Relaxed structures: P63/mmc MoS2(0001) on Pna21 MgGeN2(010)

10 cells of MoS2(0001) on 3 of MgGeN2(010), with [1-100] along [100]; the film is strained by −0.1% and −2.5% in the plane and +1.3% along its normal. The learned potential PET-MAD placed the film on the substrate, for up to three pairs of terminations. DFT then relaxed up to 6 Å on each side of the interface, with the rest of the substrate held and the rest of the film rigid, and the same atoms of each slab alone.

The interface (36 Ge, 36 Mg, 40 Mo, 72 N and 80 S atoms), relaxed in r2SCAN+rVV10:
264
Lattice="0 5.4905 0 -15.4853 0 0 0 0 56" pbc="T T F"
N -12.403 2.248 6.591
N -7.241 2.248 6.591
N -2.08 2.248 6.591
Mg -10.402 2.253 6.75
Mg -5.24 2.253 6.75
Mg -0.079 2.253 6.75
N -14.778 0.36 6.867
N -9.616 0.36 6.867
N -4.454 0.36 6.867
Ge -13.025 0.684 7.027
Ge -7.863 0.684 7.027
Ge -2.702 0.684 7.027
Mg -12.915 3.246 8.319
Mg -7.753 3.246 8.319
Mg -2.591 3.246 8.319
N -12.2 5.142 8.271
N -7.038 5.142 8.271
N -1.877 5.142 8.271
Ge -10.344 5.087 8.377
Ge -5.182 5.087 8.377
Ge -0.021 5.087 8.377
N -15.01 3.3 8.485
N -9.848 3.3 8.485
N -4.686 3.3 8.485
N -14.998 0.559 9.903
N -9.836 0.559 9.903
N -4.675 0.559 9.903
Ge -10.37 2.349 10.014
Ge -5.209 2.349 10.014
Ge -0.047 2.349 10.014
Mg -12.899 0.473 10.073
Mg -7.737 0.473 10.073
Mg -2.575 0.473 10.073
N -12.226 2.425 10.134
N -7.064 2.425 10.134
N -1.902 2.425 10.134
N -14.804 3.075 11.551
N -9.642 3.075 11.551
N -4.48 3.075 11.551
Ge -12.945 3.15 11.674
Ge -7.783 3.15 11.674
Ge -2.621 3.15 11.674
Mg -10.324 5.024 11.657
Mg -5.162 5.024 11.657
Mg 0 5.024 11.657
N -12.416 4.941 11.79
N -7.254 4.941 11.79
N -2.093 4.941 11.79
N -12.416 2.195 13.195
N -7.254 2.195 13.195
N -2.093 2.195 13.195
Ge -12.945 0.405 13.311
Ge -7.783 0.405 13.311
Ge -2.621 0.405 13.311
Mg -10.324 2.278 13.328
Mg -5.162 2.278 13.328
Mg 0 2.278 13.328
N -14.804 0.33 13.434
N -9.642 0.33 13.434
N -4.48 0.33 13.434
N -12.223 5.161 14.848
N -7.061 5.161 14.848
N -1.899 5.161 14.848
Mg -12.905 3.212 14.953
Mg -7.743 3.212 14.953
Mg -2.581 3.212 14.953
Ge -10.364 5.086 14.971
Ge -5.202 5.086 14.971
Ge -0.04 5.086 14.971
N -14.997 3.295 15.086
N -9.835 3.295 15.086
N -4.673 3.295 15.086
N -14.997 0.55 16.492
N -9.835 0.55 16.492
N -4.673 0.55 16.492
Mg -12.905 0.467 16.625
Mg -7.743 0.467 16.625
Mg -2.581 0.467 16.625
Ge -10.364 2.34 16.608
Ge -5.202 2.34 16.608
Ge -0.04 2.34 16.608
N -12.223 2.415 16.73
N -7.061 2.415 16.73
N -1.899 2.415 16.73
N -14.804 3.075 18.144
N -9.642 3.075 18.144
N -4.48 3.075 18.144
Mg -10.324 5.024 18.25
Mg -5.162 5.024 18.25
Mg 0 5.024 18.25
Ge -12.945 3.15 18.267
Ge -7.783 3.15 18.267
Ge -2.621 3.15 18.267
N -12.416 4.941 18.383
N -7.254 4.941 18.383
N -2.093 4.941 18.383
N -12.416 2.195 19.788
N -7.254 2.195 19.788
N -2.093 2.195 19.788
Ge -12.945 0.405 19.904
Ge -7.783 0.405 19.904
Ge -2.621 0.405 19.904
Mg -10.324 2.278 19.922
Mg -5.162 2.278 19.922
Mg 0 2.278 19.922
N -14.803 0.331 20.038
N -9.64 0.332 20.03
N -4.478 0.334 20.036
N -12.227 5.17 21.442
N -7.059 5.174 21.444
Mg -12.91 3.224 21.506
Mg -7.739 3.227 21.503
Mg -2.572 3.222 21.515
N -1.904 5.177 21.451
Ge -10.369 5.089 21.567
Ge -5.201 5.097 21.579
Ge -0.045 5.096 21.582
N -15.005 3.302 21.671
N -9.832 3.302 21.655
N -4.668 3.306 21.664
N -15.004 0.559 23.111
N -9.838 0.555 23.086
N -4.679 0.564 23.111
Mg -7.756 0.51 23.24
Ge -10.345 2.338 23.18
Ge -0.019 2.348 23.209
Ge -5.181 2.354 23.195
Mg -12.912 0.505 23.25
Mg -2.588 0.502 23.27
N -12.2 2.397 23.287
N -7.037 2.401 23.291
N -1.879 2.4 23.317
Ge -13.004 3.437 24.539
Ge -7.866 3.433 24.53
Ge -2.706 3.438 24.559
N -14.76 3.137 24.691
N -9.619 3.116 24.67
N -4.469 3.154 24.687
Mg -10.355 5.032 24.869
Mg -0.041 5.032 24.9
Mg -5.241 5.06 24.899
N -12.37 5.007 24.95
N -7.269 5.014 24.96
N -2.065 5 24.993
S -5.117 0.95 27.697
S -14.421 0.956 27.702
S -11.311 0.971 27.712
S -8.219 0.973 27.718
S -2.025 0.981 27.727
S -12.874 3.692 27.734
S -9.769 3.727 27.738
S -6.661 3.693 27.734
S -3.569 3.709 27.741
S -0.478 3.711 27.736
Mo -12.866 0.038 29.274
Mo -6.672 0.038 29.28
Mo -3.568 0.043 29.29
Mo -0.48 0.047 29.296
Mo -9.765 0.055 29.299
Mo -14.417 2.78 29.297
Mo -11.317 2.789 29.296
Mo -8.218 2.789 29.298
Mo -5.118 2.78 29.297
Mo -2.024 2.791 29.309
S -14.408 0.957 30.855
S -11.324 0.965 30.856
S -8.212 0.966 30.862
S -5.124 0.956 30.853
S -2.026 0.964 30.869
S -12.867 3.713 30.859
S -9.768 3.716 30.865
S -6.667 3.711 30.861
S -3.577 3.713 30.869
S -0.472 3.713 30.87
S -12.864 0.034 33.975
S -9.767 0.034 33.975
S -6.67 0.034 33.975
S -3.573 0.034 33.975
S -0.476 0.034 33.975
S -14.413 2.779 33.975
S -11.316 2.779 33.975
S -8.219 2.779 33.975
S -5.122 2.779 33.975
S -2.024 2.779 33.975
Mo -14.413 0.955 35.542
Mo -11.316 0.955 35.542
Mo -8.219 0.955 35.542
Mo -5.122 0.955 35.542
Mo -2.025 0.955 35.542
Mo -12.864 3.7 35.542
Mo -9.767 3.7 35.542
Mo -6.67 3.7 35.542
Mo -3.573 3.7 35.542
Mo -0.476 3.7 35.542
S -12.864 0.034 37.109
S -9.767 0.034 37.109
S -6.67 0.034 37.109
S -3.573 0.034 37.109
S -0.476 0.034 37.109
S -14.413 2.779 37.109
S -11.316 2.779 37.109
S -8.219 2.779 37.109
S -5.121 2.779 37.109
S -2.024 2.779 37.109
S -14.413 0.95 40.258
S -11.316 0.95 40.258
S -8.219 0.95 40.258
S -5.122 0.95 40.258
S -2.024 0.95 40.258
S -12.864 3.696 40.258
S -9.767 3.696 40.258
S -6.67 3.696 40.258
S -3.573 3.696 40.258
S -0.476 3.696 40.258
Mo -12.864 0.029 41.825
Mo -9.767 0.029 41.825
Mo -6.67 0.029 41.825
Mo -3.573 0.029 41.825
Mo -0.476 0.029 41.825
Mo -14.413 2.774 41.825
Mo -11.316 2.774 41.825
Mo -8.219 2.774 41.825
Mo -5.122 2.774 41.825
Mo -2.025 2.774 41.825
S -14.413 0.951 43.391
S -11.316 0.951 43.391
S -8.219 0.951 43.391
S -5.122 0.951 43.391
S -2.024 0.951 43.391
S -12.864 3.696 43.391
S -9.767 3.696 43.391
S -6.67 3.696 43.391
S -3.573 3.696 43.391
S -0.476 3.696 43.391
S -12.871 0.037 46.441
S -9.774 0.037 46.441
S -6.677 0.037 46.441
S -3.58 0.037 46.441
S -0.483 0.037 46.441
S -14.42 2.782 46.441
S -11.323 2.782 46.441
S -8.226 2.782 46.441
S -5.129 2.782 46.441
S -2.032 2.782 46.441
Mo -14.42 0.957 48.008
Mo -11.323 0.957 48.008
Mo -8.226 0.957 48.008
Mo -5.129 0.957 48.008
Mo -2.032 0.957 48.008
Mo -12.871 3.703 48.008
Mo -9.774 3.703 48.008
Mo -6.677 3.703 48.008
Mo -3.58 3.703 48.008
Mo -0.483 3.703 48.008
S -12.87 0.037 49.574
S -9.773 0.037 49.574
S -6.676 0.037 49.574
S -3.579 0.037 49.574
S -0.482 0.037 49.574
S -14.419 2.783 49.574
S -11.322 2.783 49.574
S -8.225 2.783 49.574
S -5.128 2.783 49.574
S -2.031 2.783 49.574

The strained slab of P63/mmc MoS2(0001) alone (40 Mo and 80 S atoms), relaxed in r2SCAN+rVV10:
120
Lattice="0 5.4905 0 -15.4853 0 0 0 0 35.84" pbc="T T F"
S -14.413 0.972 7.029
S -11.316 0.973 7.029
S -8.218 0.972 7.029
S -5.122 0.972 7.029
S -2.024 0.972 7.029
S -12.864 3.718 7.029
S -9.767 3.718 7.029
S -6.67 3.718 7.029
S -3.573 3.717 7.029
S -0.476 3.718 7.029
Mo -6.671 0.05 8.595
Mo -3.574 0.05 8.595
Mo -0.477 0.05 8.595
Mo -12.865 0.05 8.595
Mo -9.768 0.05 8.595
Mo -14.414 2.795 8.595
Mo -11.317 2.796 8.595
Mo -8.22 2.795 8.595
Mo -5.123 2.795 8.595
Mo -2.025 2.795 8.595
S -14.413 0.974 10.161
S -11.316 0.974 10.161
S -8.219 0.974 10.161
S -5.122 0.974 10.161
S -2.025 0.974 10.161
S -12.865 3.719 10.161
S -9.768 3.719 10.161
S -6.671 3.719 10.161
S -3.573 3.719 10.161
S -0.476 3.719 10.161
S -12.868 0.057 13.211
S -9.771 0.057 13.211
S -6.674 0.057 13.211
S -3.577 0.057 13.211
S -0.479 0.057 13.211
S -14.416 2.802 13.211
S -11.319 2.802 13.211
S -8.222 2.802 13.211
S -5.125 2.802 13.211
S -2.028 2.802 13.211
Mo -14.416 0.977 14.779
Mo -11.319 0.977 14.779
Mo -8.222 0.977 14.779
Mo -5.125 0.977 14.779
Mo -2.028 0.977 14.779
Mo -12.868 3.723 14.779
Mo -9.771 3.723 14.779
Mo -6.674 3.723 14.779
Mo -3.577 3.723 14.779
Mo -0.48 3.723 14.779
S -12.868 0.057 16.346
S -9.771 0.057 16.346
S -6.673 0.057 16.346
S -3.576 0.057 16.346
S -0.479 0.057 16.346
S -14.416 2.802 16.346
S -11.319 2.802 16.346
S -8.222 2.802 16.346
S -5.125 2.802 16.346
S -2.028 2.802 16.346
S -14.416 0.973 19.494
S -11.319 0.973 19.494
S -8.222 0.973 19.494
S -5.125 0.973 19.494
S -2.028 0.973 19.494
S -12.868 3.718 19.494
S -9.771 3.718 19.494
S -6.674 3.718 19.494
S -3.577 3.718 19.494
S -0.479 3.718 19.494
Mo -12.868 0.052 21.061
Mo -9.771 0.052 21.061
Mo -6.674 0.052 21.061
Mo -3.577 0.052 21.061
Mo -0.48 0.052 21.061
Mo -14.416 2.797 21.061
Mo -11.319 2.797 21.061
Mo -8.222 2.797 21.061
Mo -5.125 2.797 21.061
Mo -2.028 2.797 21.061
S -14.416 0.973 22.628
S -11.319 0.973 22.628
S -8.222 0.973 22.628
S -5.125 0.973 22.628
S -2.028 0.973 22.628
S -12.868 3.718 22.628
S -9.771 3.718 22.628
S -6.673 3.718 22.628
S -3.576 3.718 22.628
S -0.479 3.718 22.628
S -12.875 0.06 25.678
S -9.778 0.06 25.678
S -6.681 0.06 25.678
S -3.584 0.06 25.678
S -0.486 0.06 25.678
S -14.423 2.805 25.678
S -11.326 2.805 25.678
S -8.229 2.805 25.678
S -5.132 2.805 25.678
S -2.035 2.805 25.678
Mo -14.424 0.98 27.245
Mo -11.326 0.98 27.245
Mo -8.229 0.98 27.245
Mo -5.132 0.98 27.245
Mo -2.035 0.98 27.245
Mo -12.875 3.725 27.245
Mo -9.778 3.725 27.245
Mo -6.681 3.725 27.245
Mo -3.584 3.725 27.245
Mo -0.487 3.725 27.245
S -12.874 0.06 28.811
S -9.777 0.06 28.811
S -6.68 0.06 28.811
S -3.583 0.06 28.811
S -0.486 0.06 28.811
S -14.422 2.805 28.811
S -11.325 2.805 28.811
S -8.228 2.805 28.811
S -5.131 2.805 28.811
S -2.034 2.805 28.811

The interface (36 Ge, 36 Mg, 40 Mo, 72 N and 80 S atoms), relaxed in r2SCAN+rVV10:
264
Lattice="0 5.4905 0 -15.4853 0 0 0 0 56" pbc="T T F"
N -14.822 3.072 6.557
N -9.66 3.072 6.557
N -4.499 3.072 6.557
Mg -10.384 4.936 6.708
Mg -5.223 4.936 6.708
Mg -0.061 4.936 6.708
N -12.392 4.948 6.842
N -7.23 4.948 6.842
N -2.068 4.948 6.842
Ge -13.157 3.316 6.975
Ge -7.996 3.316 6.975
Ge -2.834 3.316 6.975
N -12.4 2.194 8.212
N -7.238 2.194 8.212
N -2.076 2.194 8.212
Ge -12.953 0.418 8.326
Ge -7.791 0.418 8.326
Ge -2.629 0.418 8.326
Mg -10.339 2.266 8.306
Mg -5.177 2.266 8.306
Mg -0.015 2.266 8.306
N -14.804 0.328 8.446
N -9.643 0.328 8.446
N -4.481 0.328 8.446
N -12.224 5.176 9.866
N -7.062 5.176 9.866
N -1.9 5.176 9.866
Mg -12.904 3.223 10.007
Mg -7.742 3.223 10.007
Mg -2.58 3.223 10.007
Ge -10.366 5.089 9.992
Ge -5.204 5.089 9.992
Ge -0.042 5.089 9.992
N -15.007 3.295 10.102
N -9.845 3.295 10.102
N -4.683 3.295 10.102
N -14.997 0.55 11.511
N -9.835 0.55 11.511
N -4.673 0.55 11.511
Mg -12.905 0.467 11.644
Mg -7.743 0.467 11.644
Mg -2.581 0.467 11.644
Ge -10.364 2.34 11.627
Ge -5.202 2.34 11.627
Ge -0.04 2.34 11.627
N -12.223 2.415 11.749
N -7.061 2.415 11.749
N -1.899 2.415 11.749
N -14.804 3.075 13.163
N -9.642 3.075 13.163
N -4.48 3.075 13.163
Ge -12.945 3.15 13.286
Ge -7.783 3.15 13.286
Ge -2.621 3.15 13.286
Mg -10.324 5.024 13.269
Mg -5.162 5.024 13.269
Mg 0 5.024 13.269
N -12.416 4.941 13.402
N -7.254 4.941 13.402
N -2.093 4.941 13.402
N -12.416 2.195 14.807
N -7.254 2.195 14.807
N -2.093 2.195 14.807
Ge -12.945 0.405 14.923
Ge -7.783 0.405 14.923
Ge -2.621 0.405 14.923
Mg -10.324 2.278 14.941
Mg -5.162 2.278 14.941
Mg 0 2.278 14.941
N -14.804 0.33 15.046
N -9.642 0.33 15.046
N -4.48 0.33 15.046
N -12.223 5.161 16.46
N -7.061 5.161 16.46
N -1.899 5.161 16.46
Mg -12.905 3.212 16.565
Mg -7.743 3.212 16.565
Mg -2.581 3.212 16.565
Ge -10.364 5.086 16.583
Ge -5.202 5.086 16.583
Ge -0.04 5.086 16.583
N -14.997 3.295 16.698
N -9.835 3.295 16.698
N -4.673 3.295 16.698
N -14.997 0.55 18.104
N -9.835 0.55 18.104
N -4.673 0.55 18.104
Mg -12.905 0.467 18.237
Mg -7.743 0.467 18.237
Mg -2.581 0.467 18.237
Ge -10.364 2.34 18.22
Ge -5.202 2.34 18.22
Ge -0.04 2.34 18.22
N -12.223 2.415 18.342
N -7.061 2.415 18.342
N -1.899 2.415 18.342
N -14.804 3.075 19.756
N -9.642 3.075 19.756
N -4.48 3.075 19.756
Ge -12.945 3.15 19.879
Ge -7.783 3.15 19.879
Ge -2.621 3.15 19.879
Mg -10.324 5.024 19.862
Mg -5.162 5.024 19.862
Mg 0 5.024 19.862
N -12.42 4.939 20.002
N -7.256 4.939 20.003
N -2.096 4.939 20.008
N -12.424 2.196 21.401
N -7.258 2.197 21.404
N -2.107 2.195 21.407
Ge -12.954 0.404 21.526
Ge -7.786 0.404 21.526
Ge -2.628 0.399 21.536
Mg -10.328 2.269 21.501
Mg -5.159 2.271 21.512
Mg -0.01 2.265 21.499
N -14.814 0.317 21.628
N -9.646 0.322 21.625
N -4.488 0.316 21.638
N -12.232 5.153 23.062
N -7.072 5.154 23.071
N -1.907 5.152 23.081
Mg -12.928 3.217 23.193
Mg -7.756 3.214 23.201
Mg -2.593 3.209 23.213
Ge -10.381 5.079 23.163
Ge -5.217 5.08 23.186
Ge -0.049 5.071 23.174
N -14.98 3.297 23.276
N -9.812 3.31 23.282
N -4.653 3.307 23.306
Ge -10.575 2.193 24.52
Ge -0.218 2.166 24.524
N -14.927 0.538 24.635
N -9.816 0.554 24.636
Ge -5.401 2.188 24.557
N -4.641 0.55 24.657
Mg -7.802 0.522 24.84
Mg -12.917 0.513 24.865
Mg -2.637 0.51 24.874
N -12.249 2.418 24.922
N -7.085 2.399 24.935
N -1.894 2.379 24.934
S -12.408 0.397 27.706
S -9.286 0.414 27.75
S -6.229 0.402 27.716
S -3.086 0.403 27.72
S -4.658 3.148 27.694
S -13.967 3.154 27.709
S -10.832 3.156 27.727
S -7.77 3.17 27.74
S -0.029 0.413 27.751
S -1.553 3.176 27.754
Mo -12.402 2.236 29.269
Mo -9.3 2.238 29.316
Mo -6.212 2.235 29.277
Mo -3.107 2.24 29.284
Mo -0.017 2.238 29.311
Mo -13.957 4.974 29.293
Mo -10.849 4.975 29.29
Mo -7.754 4.976 29.323
Mo -4.662 4.974 29.27
Mo -1.558 4.979 29.326
S -12.402 0.416 30.844
S -4.662 3.159 30.843
S -9.312 0.406 30.879
S -6.192 0.415 30.857
S -3.128 0.416 30.856
S -0.005 0.41 30.883
S -7.744 3.147 30.88
S -1.571 3.15 30.884
S -13.939 3.155 30.859
S -10.865 3.157 30.861
S -12.404 2.22 33.983
S -9.307 2.22 33.983
S -6.21 2.22 33.983
S -3.113 2.22 33.983
S -0.016 2.22 33.983
S -13.952 4.965 33.983
S -10.855 4.965 33.983
S -7.758 4.965 33.983
S -4.661 4.965 33.983
S -1.564 4.965 33.983
Mo -12.404 0.396 35.55
Mo -9.307 0.396 35.55
Mo -6.21 0.396 35.55
Mo -3.113 0.396 35.55
Mo -0.016 0.396 35.55
Mo -13.952 3.141 35.55
Mo -10.855 3.141 35.55
Mo -7.758 3.141 35.55
Mo -4.661 3.141 35.55
Mo -1.564 3.141 35.55
S -12.404 2.22 37.117
S -9.307 2.22 37.117
S -6.21 2.22 37.117
S -3.112 2.22 37.117
S -0.015 2.22 37.117
S -13.952 4.965 37.117
S -10.855 4.965 37.117
S -7.758 4.965 37.117
S -4.661 4.965 37.117
S -1.564 4.965 37.117
S -12.404 0.391 40.266
S -9.307 0.391 40.266
S -6.21 0.391 40.266
S -3.113 0.391 40.266
S -0.016 0.391 40.266
S -13.952 3.136 40.266
S -10.855 3.136 40.266
S -7.758 3.136 40.266
S -4.661 3.136 40.266
S -1.564 3.136 40.266
Mo -12.404 2.215 41.833
Mo -9.307 2.215 41.833
Mo -6.21 2.215 41.833
Mo -3.113 2.215 41.833
Mo -0.016 2.215 41.833
Mo -13.953 4.96 41.833
Mo -10.855 4.96 41.833
Mo -7.758 4.96 41.833
Mo -4.661 4.96 41.833
Mo -1.564 4.96 41.833
S -12.404 0.391 43.399
S -9.307 0.391 43.399
S -6.21 0.391 43.399
S -3.112 0.391 43.399
S -0.015 0.391 43.399
S -13.952 3.137 43.399
S -10.855 3.137 43.399
S -7.758 3.137 43.399
S -4.661 3.137 43.399
S -1.564 3.137 43.399
S -12.411 2.223 46.449
S -9.314 2.223 46.449
S -6.217 2.223 46.449
S -3.12 2.223 46.449
S -0.023 2.223 46.449
S -13.959 4.968 46.449
S -10.862 4.968 46.449
S -7.765 4.968 46.449
S -4.668 4.968 46.449
S -1.571 4.968 46.449
Mo -12.411 0.398 48.016
Mo -9.314 0.398 48.016
Mo -6.217 0.398 48.016
Mo -3.12 0.398 48.016
Mo -0.023 0.398 48.016
Mo -13.96 3.143 48.016
Mo -10.863 3.143 48.016
Mo -7.766 3.143 48.016
Mo -4.668 3.143 48.016
Mo -1.571 3.143 48.016
S -12.41 2.224 49.582
S -9.313 2.224 49.582
S -6.216 2.224 49.582
S -3.119 2.224 49.582
S -0.022 2.224 49.582
S -13.958 4.969 49.582
S -10.861 4.969 49.582
S -7.764 4.969 49.582
S -4.667 4.969 49.582
S -1.57 4.969 49.582
